Relaxed structures from a DFT study of these cases:
- tetrakis(ethylmethylamido)hafnium adsorbed on a full inhibitor layer of acetic acid (bound by AcOH + OH* → C2H3O2* + H2O; 6.7 per nm²) on amorphous HfO2 with 6.7 OH per nm²
- the reaction [C2H3O2]* + Hf(NEtMe)4 → NEtMe* + [C2H3O2]Hf(NEtMe)3* (Hf(NEtMe)4 = tetrakis(ethylmethylamido)hafnium) at a full inhibitor layer of acetic acid (bound by AcOH + OH* → C2H3O2* + H2O; 6.7 per nm²) on amorphous HfO2 with 6.7 OH per nm²
- tetrakis(ethylmethylamido)hafnium adsorbed on a full inhibitor layer of acetic acid (bound by AcOH + OH* → C2H3O2* + H2O; 6.7 per nm²), less one molecule per cell, on amorphous HfO2 with 6.7 OH per nm²
- the reaction Hf(NEtMe)4 → HfC12H32N4(H)* (in which the surface's O-H bond parts, with what it took from the surface in brackets; Hf(NEtMe)4 = tetrakis(ethylmethylamido)hafnium) at a full inhibitor layer of acetic acid (bound by AcOH + OH* → C2H3O2* + H2O; 6.7 per nm²), less one molecule per cell, on amorphous HfO2 with 6.7 OH per nm²
- the reaction O-H* + Hf(NEtMe)4 → O-Hf(NEtMe)3* + HNEtMe (Hf(NEtMe)4 = tetrakis(ethylmethylamido)hafnium) at a full inhibitor layer of acetic acid (bound by AcOH + OH* → C2H3O2* + H2O; 6.7 per nm²), less one molecule per cell, on amorphous HfO2 with 6.7 OH per nm²
- the reaction [C2H3O2]* + Hf(NEtMe)4 → NEtMe* + [C2H3O2]Hf(NEtMe)3* (Hf(NEtMe)4 = tetrakis(ethylmethylamido)hafnium) at a full inhibitor layer of acetic acid (bound by AcOH + OH* → C2H3O2* + H2O; 6.7 per nm²), less one molecule per cell, on amorphous HfO2 with 6.7 OH per nm²

They can include metastable forms and reference structures, such as a clean host or a free molecule. Learned potentials proposed many of the starting structures, and made any amorphous part.

A slab (C14H28Hf28O70), relaxed in r2SCAN+rVV10 with the first 49 atoms held:
140
Lattice="11.0452 0 0 -0.3012 10.8186 0 0 0 30" pbc="T T F"
H 3.936 6.808 6
O 4.147 7.473 6.655
H 0.503 1.544 7.021
H 2.618 3.776 7.005
O 1.034 0.885 7.479
O 1.971 3.436 7.627
H 6.892 8.544 7.691
O 1.544 9.102 7.87
O 9.528 8.735 8.066
Hf 3.057 7.979 8.209
H 4.377 10.627 8.22
O 2.018 6.307 8.3
O 4.565 9.685 8.312
O 6.901 8.257 8.61
Hf -0.088 9.996 8.559
O 10.165 4.413 8.75
Hf 2.333 1.742 8.914
O 4.261 1.958 8.916
Hf 1.026 4.792 8.981
H 6.879 6.044 8.958
O 9.872 0.572 9.287
O 6.962 5.309 9.578
O 7.571 2.533 9.751
Hf 8.725 8.243 9.782
O 1.72 0.124 9.932
Hf 5.617 9.168 10.042
O 1.548 3.061 10.13
Hf 8.717 4.309 10.109
O 3.958 7.954 10.117
Hf 5.618 2.347 10.356
O 9.403 6.454 10.389
O 10.53 9.066 10.431
O 5.564 0.263 10.567
Hf 8.797 1.012 10.78
O 7.66 9.826 10.836
O 0.983 5.385 10.872
O 5.046 4.194 10.951
O 6.887 7.56 10.973
O 9.74 2.813 11.216
Hf 6.206 5.764 11.69
O 1.466 8.172 11.661
Hf 0.733 10.249 11.7
Hf -0.152 6.857 11.828
Hf 0.517 3.438 11.92
O 7.726 4.499 11.956
O 4.279 2.079 12.061
O 6.846 1.814 12.203
Hf 3.387 7.977 12.179
O 5.192 9.052 12.168
O 9.966 0.166 12.207
O 0.997 1.492 12.327
O 4.174 6.108 12.358
O 10.296 5.027 12.564
O 2.816 10.171 12.553
Hf 5.185 0.302 12.676
Hf 4.019 3.98 12.678
O 9.401 8.091 12.779
Hf 7.398 8.683 12.768
O 2.147 3.892 13.347
O 6.796 6.811 13.435
O 6.677 10.451 13.512
Hf 7.364 3.123 13.669
O 0.399 9.884 13.68
O 5.606 4.115 13.753
Hf 10.676 1.036 13.92
O 0.432 6.84 13.915
O 10.907 3.095 14.156
O 2.981 8.123 14.239
O 8.744 1.696 14.25
O 4.274 0.507 14.538
Hf 10.268 5.102 14.528
Hf 2.218 10.079 14.631
O 8.275 4.649 14.762
O 7.953 8.725 14.849
Hf 10.127 8.611 14.868
O 1.48 1.122 15.04
Hf 7.88 0.094 15.247
Hf 1.72 3.109 15.24
O 6.499 1.813 15.283
O 9.594 10.56 15.297
Hf 7.438 6.634 15.358
O 9.458 6.729 15.429
Hf 1.83 6.898 15.493
O 0.903 4.967 15.685
O 1.006 8.738 15.794
O 5.684 7.783 15.851
O 3.596 3.015 16.027
O 3.469 5.954 16.109
O 5.742 9.986 16.126
Hf 4.846 1.39 16.289
O 6.286 5.174 16.526
C 5.469 8.804 16.539
O 3.019 10.531 16.672
H 8.425 3.027 17.07
O 9.634 8.686 17.122
O 0.815 2.708 17.193
C 6.624 4.137 17.167
O 8.076 0.493 17.385
O 7.835 7.353 17.375
O 5.693 3.329 17.485
H 8.651 4.749 17.483
Hf 3.963 4.76 17.521
C 8.016 3.876 17.621
O 1.168 6.894 17.583
H 0.682 0.017 17.673
C 2.769 0.219 17.744
H 3.915 8.119 17.806
C 8.76 8.12 17.807
C 4.884 8.61 17.901
O 5.989 0.87 18.093
H 1.186 9.369 18.121
O 3.334 1.205 18.238
C 7.217 0.704 18.293
C 1.267 3.114 18.29
C 1.213 10.447 18.272
O 2.317 3.812 18.407
H 5.53 7.895 18.418
H 4.79 9.538 18.457
H 7.972 3.612 18.678
C 1.716 6.657 18.69
O 2.898 6.245 18.828
O 5.204 5.269 19.02
C 8.728 8.364 19.294
H 1.075 10.734 19.313
H 10.77 2.079 19.353
C 0.521 2.793 19.548
H 7.794 8.872 19.539
H 4.831 5.925 19.611
H 9.572 8.968 19.617
C 7.683 0.789 19.719
H 8.743 0.569 19.807
H -0.138 6.718 19.752
H 8.707 7.411 19.824
H 0.095 3.719 19.943
C 0.915 6.913 19.937
H 7.469 1.794 20.091
H 1.012 7.967 20.207
H 7.099 0.104 20.334
H 1.218 2.412 20.294
H 1.291 6.311 20.762

A slab (C26H60Hf29N4O70), relaxed in r2SCAN+rVV10 with the first 49 atoms held:
189
Lattice="11.0452 0 0 -0.3012 10.8186 0 0 0 35" pbc="T T F"
H 3.936 6.808 6
O 4.147 7.473 6.655
H 0.503 1.544 7.021
H 2.618 3.776 7.005
O 1.034 0.885 7.479
O 1.971 3.436 7.627
H 6.892 8.544 7.691
O 1.544 9.102 7.869
O 9.528 8.735 8.066
Hf 3.057 7.979 8.209
H 4.377 10.627 8.22
O 2.018 6.307 8.3
O 4.565 9.685 8.311
O 6.901 8.257 8.61
Hf -0.088 9.996 8.559
O 10.165 4.413 8.75
Hf 2.333 1.742 8.914
O 4.261 1.958 8.916
Hf 1.026 4.792 8.981
H 6.879 6.044 8.958
O 9.872 0.572 9.287
O 6.962 5.309 9.578
O 7.571 2.533 9.751
Hf 8.725 8.243 9.782
O 1.72 0.124 9.932
Hf 5.617 9.168 10.042
O 1.548 3.061 10.13
Hf 8.717 4.309 10.109
O 3.958 7.954 10.117
Hf 5.618 2.347 10.356
O 9.403 6.454 10.389
O 10.53 9.066 10.431
O 5.564 0.263 10.567
Hf 8.797 1.012 10.78
O 7.66 9.826 10.836
O 0.983 5.385 10.872
O 5.046 4.194 10.951
O 6.887 7.56 10.973
O 9.74 2.813 11.216
Hf 6.206 5.764 11.69
O 1.466 8.172 11.661
Hf 0.733 10.249 11.7
Hf -0.152 6.857 11.828
Hf 0.517 3.438 11.92
O 7.726 4.499 11.956
O 4.279 2.079 12.061
O 6.846 1.814 12.203
Hf 3.387 7.977 12.179
O 5.192 9.052 12.168
O 9.959 0.153 12.201
O 0.992 1.485 12.306
O 4.186 6.104 12.361
O 10.292 5.041 12.567
O 2.822 10.157 12.555
Hf 5.195 0.302 12.678
Hf 4.022 3.977 12.67
O 9.393 8.08 12.775
Hf 7.399 8.673 12.775
O 2.147 3.888 13.324
O 6.806 6.804 13.462
O 6.675 10.441 13.535
Hf 7.361 3.133 13.678
O 0.401 9.864 13.672
O 5.58 4.084 13.79
Hf 10.655 1.031 13.898
O 0.423 6.853 13.936
O 10.88 3.098 14.088
O 3.01 8.083 14.248
O 8.731 1.704 14.261
O 4.282 0.514 14.531
Hf 10.253 5.115 14.532
Hf 2.224 10.076 14.625
O 8.256 4.664 14.779
Hf 10.154 8.608 14.863
O 7.967 8.73 14.859
O 1.478 1.093 14.969
Hf 1.671 3.079 15.173
Hf 7.875 0.099 15.264
O 6.503 1.81 15.289
O 9.588 10.569 15.269
Hf 7.457 6.701 15.411
O 9.466 6.733 15.474
Hf 1.856 6.887 15.528
O 0.92 4.951 15.65
O 5.692 7.829 15.843
O 1.065 8.738 15.794
O 3.441 2.935 16.123
O 5.708 10.025 16.175
Hf 4.835 1.416 16.286
O 3.405 5.93 16.369
C 5.393 8.834 16.519
O 2.99 10.618 16.659
H 8.222 2.925 16.845
O 6.462 5.42 16.799
O 0.406 2.598 16.887
O 9.769 8.767 17.009
C 6.578 4.23 17.183
O 5.532 3.514 17.292
O 8.056 0.428 17.448
O 0.95 6.845 17.547
O 7.929 7.577 17.504
C 7.912 3.682 17.566
H 8.652 4.481 17.591
H 3.615 8.305 17.565
H 0.389 10.704 17.605
Hf 3.577 4.542 17.71
C 2.757 0.261 17.762
C 8.946 8.278 17.811
C 4.64 8.602 17.791
O 5.986 1.009 18.071
C 0.738 2.92 18.055
H 1.288 9.363 18.22
C 7.188 0.729 18.32
O 3.333 1.219 18.294
O 1.773 3.597 18.326
H 5.099 7.742 18.275
C 1.216 10.449 18.276
H 4.639 9.475 18.439
H 7.838 3.211 18.544
C 1.251 6.329 18.651
H 10.269 1.653 18.823
O 2.442 6.03 18.974
C 10.883 2.482 19.167
H 10.235 6.016 19.154
C 9.216 8.633 19.252
H 1.007 10.793 19.287
H 10.227 3.314 19.438
O 4.556 4.789 19.367
H 10.285 8.788 19.383
H 8.719 9.58 19.457
C 0.166 6.015 19.636
H 5.737 6.339 19.637
C 7.568 0.782 19.774
H 7.947 6.139 19.831
H 8.644 0.766 19.926
H 6.721 8.473 19.897
H 0.416 2.219 20.05
H 8.85 7.896 19.956
H 2.985 8.22 19.951
H 4.693 2.568 20.126
H 0.394 5.053 20.092
H 7.128 1.67 20.229
H 6.692 3.962 20.225
H 6.818 10.744 20.283
H 0.172 6.751 20.442
N 6.031 6.579 20.585
H 2.35 1.922 20.681
C 7.363 5.943 20.737
C 6.117 8.039 20.698
H 1.403 8.351 20.693
H 5.118 8.467 20.658
H 2.775 10.446 20.809
C 2.486 8.309 20.92
H 8.312 4.033 20.965
C 7.3 4.449 20.988
H 4.638 1.103 21.094
C 4.434 2.173 21.106
Hf 3.852 5.425 21.196
C 2.971 2.421 21.443
N 2.606 3.826 21.561
H 7.873 6.436 21.57
C 2.853 9.651 21.552
N 2.809 7.144 21.718
H 6.561 8.308 21.659
H 5.084 2.636 21.853
H 0.556 3.371 21.885
H 3.875 9.643 21.94
H 6.85 4.231 21.955
C 1.381 3.957 22.322
H 2.741 1.91 22.395
H 1.049 4.994 22.368
H 2.191 9.91 22.379
H 6.087 6.738 22.886
C 2.22 7.23 23.043
H 1.12 7.326 22.988
N 4.783 5.127 23.06
H 1.498 3.595 23.358
H 3.812 3.335 23.583
C 5.789 6.007 23.634
H 2.449 6.336 23.624
H 2.585 8.09 23.619
H 6.698 5.427 23.889
C 4.471 4.081 24.016
H 5.387 3.566 24.359
H 4.504 7.417 24.671
H 3.975 4.461 24.921
C 5.366 6.783 24.884
H 6.186 7.423 25.217
H 5.109 6.125 25.714

A slab (C23H51Hf29N3O70), relaxed in r2SCAN+rVV10 with the first 49 atoms held:
176
Lattice="11.0452 0 0 -0.3012 10.8186 0 0 0 35" pbc="T T F"
H 3.936 6.808 6
O 4.147 7.473 6.655
H 0.503 1.544 7.021
H 2.618 3.776 7.005
O 1.034 0.885 7.479
O 1.971 3.436 7.627
H 6.892 8.544 7.691
O 1.544 9.102 7.869
O 9.528 8.735 8.066
Hf 3.057 7.979 8.209
H 4.377 10.627 8.22
O 2.018 6.307 8.3
O 4.565 9.685 8.311
O 6.901 8.257 8.61
Hf -0.088 9.996 8.559
O 10.165 4.413 8.75
Hf 2.333 1.742 8.914
O 4.261 1.958 8.916
Hf 1.026 4.792 8.981
H 6.879 6.044 8.958
O 9.872 0.572 9.287
O 6.962 5.309 9.578
O 7.571 2.533 9.751
Hf 8.725 8.243 9.782
O 1.72 0.124 9.932
Hf 5.617 9.168 10.042
O 1.548 3.061 10.13
Hf 8.717 4.309 10.109
O 3.958 7.954 10.117
Hf 5.618 2.347 10.356
O 9.403 6.454 10.389
O 10.53 9.066 10.431
O 5.564 0.263 10.567
Hf 8.797 1.012 10.78
O 7.66 9.826 10.836
O 0.983 5.385 10.872
O 5.046 4.194 10.951
O 6.887 7.56 10.973
O 9.74 2.813 11.216
Hf 6.206 5.764 11.69
O 1.466 8.172 11.661
Hf 0.733 10.249 11.7
Hf -0.152 6.857 11.828
Hf 0.517 3.438 11.92
O 7.726 4.499 11.956
O 4.279 2.079 12.061
O 6.846 1.814 12.203
Hf 3.387 7.977 12.179
O 5.192 9.052 12.168
O 9.966 0.165 12.205
O 0.997 1.492 12.324
O 4.176 6.108 12.359
O 2.817 10.17 12.55
O 10.295 5.029 12.568
Hf 5.19 0.302 12.675
Hf 4.022 3.979 12.677
O 9.397 8.091 12.773
Hf 7.397 8.681 12.77
O 2.147 3.893 13.336
O 6.8 6.807 13.441
O 6.677 10.451 13.518
Hf 7.363 3.126 13.674
O 0.399 9.883 13.679
O 5.606 4.119 13.757
Hf 10.673 1.037 13.917
O 0.426 6.847 13.916
O 8.741 1.699 14.25
O 10.908 3.094 14.151
O 2.979 8.119 14.236
O 4.275 0.502 14.534
Hf 10.267 5.101 14.53
Hf 2.22 10.078 14.626
O 8.27 4.644 14.782
O 7.954 8.722 14.85
Hf 10.126 8.61 14.86
O 1.484 1.119 15.032
Hf 1.726 3.105 15.225
Hf 7.878 0.098 15.254
O 6.497 1.815 15.288
O 9.59 10.564 15.289
Hf 7.439 6.64 15.37
O 9.457 6.726 15.428
Hf 1.823 6.909 15.498
O 0.921 4.967 15.664
O 1.011 8.74 15.796
O 5.69 7.782 15.852
O 3.609 3.025 15.997
O 5.738 9.983 16.129
O 3.469 6.016 16.161
Hf 4.84 1.386 16.283
C 5.463 8.802 16.539
O 6.277 5.202 16.587
O 3.013 10.524 16.667
O 9.658 8.706 17.069
O 0.786 2.707 17.158
H 8.411 3.021 17.203
C 6.619 4.155 17.214
O 8.055 0.498 17.395
O 7.857 7.389 17.389
O 5.693 3.334 17.509
Hf 3.962 4.762 17.514
H 8.651 4.767 17.501
H 0.656 0.068 17.622
O 1.066 6.843 17.568
C 2.742 0.235 17.717
C 8.006 3.912 17.69
H 3.903 8.096 17.785
C 8.782 8.178 17.783
C 4.862 8.605 17.892
O 5.964 0.868 18.094
H 1.13 9.408 18.098
O 3.304 1.23 18.2
C 1.171 10.486 18.235
C 7.193 0.715 18.301
C 1.243 3.113 18.254
O 2.296 3.814 18.352
H 5.511 7.904 18.426
H 4.746 9.533 18.441
C 1.502 6.525 18.698
H 7.95 3.721 18.764
O 2.728 6.261 18.909
O 5.004 5.342 19.073
C 8.774 8.509 19.247
H 10.752 2.075 19.311
H 1.028 10.782 19.273
C 0.507 2.783 19.512
H 10.611 6.112 19.476
H 7.798 8.917 19.514
H 9.559 9.222 19.491
C 7.652 0.828 19.726
H 8.724 0.679 19.818
C 0.532 6.46 19.839
H 8.896 7.599 19.832
H 2.693 8.602 19.757
H 0.093 3.701 19.932
H 7.363 1.809 20.107
H 1.209 2.389 20.246
H 0.394 7.466 20.241
H 7.12 0.097 20.339
H 4.183 2.931 20.261
H 3.607 0.041 20.457
H 6.866 6.83 20.468
H 0.917 5.828 20.637
Hf 4.161 5.84 20.792
C 2.768 8.782 20.832
H 4.678 9.796 20.785
C 3.642 10.015 21.061
H 1.745 9.023 21.183
H 2.984 2.165 21.281
C 3.796 2.909 21.286
C 6.973 6.668 21.549
N 3.249 7.58 21.469
N 3.249 4.222 21.627
H 7.905 6.08 21.673
H 5.25 1.431 21.906
H 8.028 8.551 21.884
N 5.833 5.901 22.005
H 6.267 8.642 22.095
H 3.631 10.326 22.106
C 4.911 2.423 22.21
H 5.758 3.109 22.162
C 7.15 8.017 22.252
H 1.451 3.499 22.473
C 2.293 4.17 22.71
H 1.879 5.162 22.905
C 3.289 7.714 22.915
H 4.58 2.359 23.249
H 7.279 7.887 23.328
H 2.303 8.009 23.311
H 4.023 8.451 23.271
C 5.952 5.488 23.384
H 3.552 6.765 23.39
H 6.884 4.923 23.558
H 2.729 3.807 23.653
H 5.121 4.836 23.655
H 5.951 6.327 24.095

A slab (C26H60Hf29N4O70), relaxed in r2SCAN+rVV10 with the first 49 atoms held:
189
Lattice="11.0452 0 0 -0.3012 10.8186 0 0 0 35" pbc="T T F"
H 3.936 6.808 6
O 4.147 7.473 6.655
H 0.503 1.544 7.021
H 2.618 3.776 7.005
O 1.034 0.885 7.479
O 1.971 3.436 7.627
H 6.892 8.544 7.691
O 1.544 9.102 7.869
O 9.528 8.735 8.066
Hf 3.057 7.979 8.209
H 4.377 10.627 8.22
O 2.018 6.307 8.3
O 4.565 9.685 8.311
O 6.901 8.257 8.61
Hf -0.088 9.996 8.559
O 10.165 4.413 8.75
Hf 2.333 1.742 8.914
O 4.261 1.958 8.916
Hf 1.026 4.792 8.981
H 6.879 6.044 8.958
O 9.872 0.572 9.287
O 6.962 5.309 9.578
O 7.571 2.533 9.751
Hf 8.725 8.243 9.782
O 1.72 0.124 9.932
Hf 5.617 9.168 10.042
O 1.548 3.061 10.13
Hf 8.717 4.309 10.109
O 3.958 7.954 10.117
Hf 5.618 2.347 10.356
O 9.403 6.454 10.389
O 10.53 9.066 10.431
O 5.564 0.263 10.567
Hf 8.797 1.012 10.78
O 7.66 9.826 10.836
O 0.983 5.385 10.872
O 5.046 4.194 10.951
O 6.887 7.56 10.973
O 9.74 2.813 11.216
Hf 6.206 5.764 11.69
O 1.466 8.172 11.661
Hf 0.733 10.249 11.7
Hf -0.152 6.857 11.828
Hf 0.517 3.438 11.92
O 7.726 4.499 11.956
O 4.279 2.079 12.061
O 6.846 1.814 12.203
Hf 3.387 7.977 12.179
O 5.192 9.052 12.168
O 9.974 0.192 12.23
O 1.001 1.5 12.333
O 4.169 6.111 12.338
O 10.303 5.014 12.564
O 2.791 10.154 12.551
Hf 5.21 0.304 12.657
Hf 4 3.997 12.665
O 9.395 8.084 12.8
Hf 7.392 8.682 12.786
O 2.122 3.893 13.319
O 6.747 6.836 13.462
O 6.69 10.462 13.52
Hf 7.345 3.116 13.689
O 5.586 4.097 13.732
O 0.396 9.899 13.695
O 0.423 6.816 13.904
Hf 10.749 1.074 13.96
O 3.003 8.082 14.24
O 8.79 1.724 14.252
O -0.065 3.121 14.273
O 4.312 0.343 14.52
Hf 10.213 5.092 14.535
Hf 2.194 10.065 14.63
O 8.252 4.658 14.702
Hf 10.102 8.595 14.872
O 7.935 8.765 14.878
O 1.598 1.21 15.043
Hf 7.94 0.123 15.23
O 6.499 1.804 15.256
Hf 1.819 3.293 15.301
O 9.641 10.576 15.319
Hf 7.375 6.585 15.392
Hf 1.843 6.833 15.384
O 3.239 5.315 15.474
O 9.427 6.723 15.452
O 0.751 5.024 15.816
O 0.972 8.653 15.779
O 5.616 7.903 16.045
O 3.835 2.852 16.062
Hf 4.899 1.179 16.24
O 6.212 5.27 16.312
O 5.827 10.1 16.252
C 5.585 8.923 16.735
O 3.018 10.353 16.661
Hf 4.488 4.691 16.867
H 8.256 3.988 17.011
H 10.038 4.164 17.118
O 9.621 8.71 17.129
H 9.301 2.592 17.321
O 8.158 0.547 17.408
O 1.259 2.785 17.35
C 9.161 3.654 17.52
O 7.853 7.342 17.459
O 1.99 7.006 17.569
H 0.754 0.067 17.737
C 2.845 0.051 17.761
C 8.731 8.194 17.828
O 6.162 1.359 18.016
H 10.578 5.953 18.006
O 4.037 6.323 18.117
H 1.122 9.315 18.074
C 5.254 8.885 18.2
O 3.528 0.951 18.278
C 7.337 0.977 18.263
H 4.17 8.871 18.298
C 1.249 10.375 18.292
C 1.839 3.238 18.378
O 2.776 4.071 18.357
C 2.894 6.78 18.408
H 5.653 7.977 18.642
O 5.514 4.002 18.669
H 5.608 9.782 18.701
H 8.362 5.806 18.794
C 9.048 3.903 19.008
C 10.381 5.935 19.078
C 8.62 8.648 19.265
H 7.782 9.337 19.316
H 8.113 3.485 19.37
N 9.06 5.341 19.389
H 1.158 10.608 19.352
H 10.435 6.949 19.462
H 0.495 2.115 19.638
H 9.87 3.43 19.551
H 0.11 5.345 19.569
H 9.522 9.164 19.59
C 7.747 0.991 19.715
C 1.393 2.724 19.724
H 8.826 0.916 19.828
C 2.645 7.096 19.849
C 5.686 4.085 19.899
H 8.377 7.825 19.94
H 1.667 7.544 20.002
H 2.201 2.109 20.121
H 7.28 0.137 20.212
H 7.36 1.874 20.219
H 3.428 7.763 20.212
H 4.71 2.229 20.279
H 1.233 3.553 20.416
O 6.482 4.932 20.422
H 2.73 6.167 20.415
C 4.93 3.157 20.806
H 3.976 3.639 21.039
H 5.717 7.165 20.959
H -0.005 7.884 21.393
H 9.639 2.547 21.545
Hf 8.247 5.392 21.573
H 5.471 2.986 21.736
H 1.018 5.649 21.892
C 5.835 7.367 22.026
H 9.457 8.199 22.09
H 5.844 8.464 22.147
N 10.041 6.213 22.211
C 10.377 7.627 22.239
H -0.08 4.326 22.301
H 8.542 1.581 22.532
C 9.12 2.519 22.506
C 0.142 5.375 22.505
N 7.11 6.826 22.477
H 3.705 7.269 22.476
H 4.553 5.716 22.573
N 8.26 3.671 22.665
C 4.637 6.786 22.778
H 9.892 2.448 23.285
C 0.017 8.106 23.519
H 0.124 9.193 23.496
H 0.458 5.432 23.555
H 1.016 7.68 23.629
C 7.479 7.347 23.783
H 7.559 8.446 23.768
H 6.913 2.662 23.924
C 7.468 3.614 23.89
H 6.714 4.408 23.85
H 4.738 6.919 23.856
H 8.444 6.944 24.089
H 10.482 7.839 24.404
H 6.751 7.084 24.562
H 8.857 4.699 25.143
C 8.284 3.77 25.171
H 8.984 2.944 25.309
H 7.627 3.795 26.043

A slab (C26H60Hf29N4O70), relaxed in r2SCAN+rVV10 with the first 49 atoms held:
189
Lattice="11.0452 0 0 -0.3012 10.8186 0 0 0 35" pbc="T T F"
H 3.936 6.808 6
O 4.147 7.473 6.655
H 0.503 1.544 7.021
H 2.618 3.776 7.005
O 1.034 0.885 7.479
O 1.971 3.436 7.627
H 6.892 8.544 7.691
O 1.544 9.102 7.869
O 9.528 8.735 8.066
Hf 3.057 7.979 8.209
H 4.377 10.627 8.22
O 2.018 6.307 8.3
O 4.565 9.685 8.311
O 6.901 8.257 8.61
Hf -0.088 9.996 8.559
O 10.165 4.413 8.75
Hf 2.333 1.742 8.914
O 4.261 1.958 8.916
Hf 1.026 4.792 8.981
H 6.879 6.044 8.958
O 9.872 0.572 9.287
O 6.962 5.309 9.578
O 7.571 2.533 9.751
Hf 8.725 8.243 9.782
O 1.72 0.124 9.932
Hf 5.617 9.168 10.042
O 1.548 3.061 10.13
Hf 8.717 4.309 10.109
O 3.958 7.954 10.117
Hf 5.618 2.347 10.356
O 9.403 6.454 10.389
O 10.53 9.066 10.431
O 5.564 0.263 10.567
Hf 8.797 1.012 10.78
O 7.66 9.826 10.836
O 0.983 5.385 10.872
O 5.046 4.194 10.951
O 6.887 7.56 10.973
O 9.74 2.813 11.216
Hf 6.206 5.764 11.69
O 1.466 8.172 11.661
Hf 0.733 10.249 11.7
Hf -0.152 6.857 11.828
Hf 0.517 3.438 11.92
O 7.726 4.499 11.956
O 4.279 2.079 12.061
O 6.846 1.814 12.203
Hf 3.387 7.977 12.179
O 5.192 9.052 12.168
O 9.975 0.19 12.228
O 1 1.5 12.33
O 4.169 6.11 12.337
O 10.304 5.015 12.567
O 2.793 10.156 12.55
Hf 5.208 0.304 12.657
Hf 4 3.998 12.668
O 9.395 8.083 12.798
Hf 7.391 8.68 12.787
O 2.122 3.887 13.318
O 6.747 6.833 13.463
O 6.69 10.461 13.517
Hf 7.347 3.116 13.687
O 5.586 4.097 13.737
O 0.398 9.897 13.693
O 0.424 6.818 13.906
Hf 10.749 1.072 13.956
O 8.79 1.723 14.247
O 3.003 8.086 14.238
O -0.067 3.119 14.273
O 4.315 0.347 14.523
Hf 10.217 5.092 14.537
Hf 2.195 10.067 14.63
O 8.253 4.66 14.7
Hf 10.105 8.593 14.869
O 7.936 8.762 14.877
O 1.598 1.206 15.036
Hf 7.941 0.121 15.225
O 6.501 1.807 15.258
Hf 1.815 3.284 15.3
O 9.642 10.574 15.312
O 3.255 5.339 15.448
Hf 7.378 6.582 15.394
Hf 1.847 6.838 15.387
O 9.429 6.721 15.452
O 0.762 5.025 15.814
O 0.975 8.658 15.779
O 5.618 7.9 16.044
O 3.827 2.856 16.053
Hf 4.901 1.185 16.243
O 5.828 10.097 16.247
O 6.22 5.271 16.338
C 5.589 8.922 16.733
O 3.022 10.357 16.662
Hf 4.48 4.702 16.852
H 8.238 4.027 17.018
H 10.019 4.234 17.094
O 9.632 8.707 17.122
H 9.314 2.64 17.257
O 1.212 2.742 17.334
O 8.179 0.552 17.392
C 9.16 3.693 17.495
O 7.865 7.338 17.46
O 2.017 7.02 17.574
H 0.762 0.06 17.749
C 2.852 0.053 17.763
C 8.747 8.187 17.825
O 6.176 1.331 18.016
H 10.595 5.997 18.078
H 1.139 9.312 18.085
O 4.045 6.307 18.151
C 5.268 8.883 18.2
O 3.535 0.957 18.276
C 7.358 0.968 18.253
C 1.789 3.241 18.344
O 2.685 4.116 18.284
H 4.184 8.872 18.309
C 1.262 10.372 18.301
C 2.902 6.774 18.428
O 5.379 3.877 18.641
H 5.668 7.974 18.638
H 5.63 9.778 18.699
H 8.375 5.79 18.814
C 9.079 3.891 18.991
C 10.385 5.935 19.146
C 8.645 8.646 19.26
H 7.835 9.369 19.298
H 8.164 3.439 19.362
N 9.065 5.318 19.414
H 1.174 10.608 19.36
H 9.924 3.423 19.499
H 0.112 5.329 19.619
H 10.427 6.929 19.578
H 9.561 9.131 19.591
C 7.78 0.986 19.7
H 0.515 2.1 19.662
C 1.401 2.729 19.708
H 8.86 0.904 19.803
C 5.666 3.976 19.848
C 2.623 7.073 19.87
H 8.366 7.835 19.935
H 1.65 7.536 20.005
H 2.237 2.131 20.074
H 7.31 0.139 20.205
H 7.404 1.872 20.206
H 4.728 2.121 20.32
O 6.491 4.841 20.286
H 3.408 7.717 20.268
H 1.254 3.558 20.402
H 2.675 6.131 20.421
C 5.003 3.047 20.824
H 5.654 7.009 20.799
H 4.084 3.536 21.161
H 4.992 9.304 21.281
H 6.753 9.219 21.45
H 9.669 2.581 21.505
Hf 8.162 5.336 21.561
H -0.189 7.998 21.624
H 5.636 2.871 21.692
C 5.752 7.346 21.834
C 5.806 8.872 21.869
H 0.902 5.83 21.951
H -0.116 4.408 22.196
H 9.21 8.193 22.219
N 9.889 6.237 22.267
N 6.919 6.703 22.415
H 4.838 7.012 22.358
C 10.147 7.659 22.403
H 8.627 1.534 22.468
C 9.146 2.505 22.462
C 0.034 5.444 22.51
N 8.212 3.598 22.629
H 5.723 9.263 22.884
H 9.915 2.471 23.246
H 0.32 5.411 23.571
H 6.857 2.492 23.792
C 7.392 3.456 23.825
H 6.62 4.234 23.809
C 7.106 7.035 23.815
C 10.707 8.08 23.761
H 10.766 9.169 23.82
H 0.666 7.687 23.926
H 7.358 8.093 23.975
H 7.922 6.448 24.239
H 6.196 6.821 24.398
H 10.064 7.727 24.57
C 8.167 3.548 25.138
H 8.742 4.476 25.178
H 8.862 2.716 25.258
H 7.481 3.529 25.987
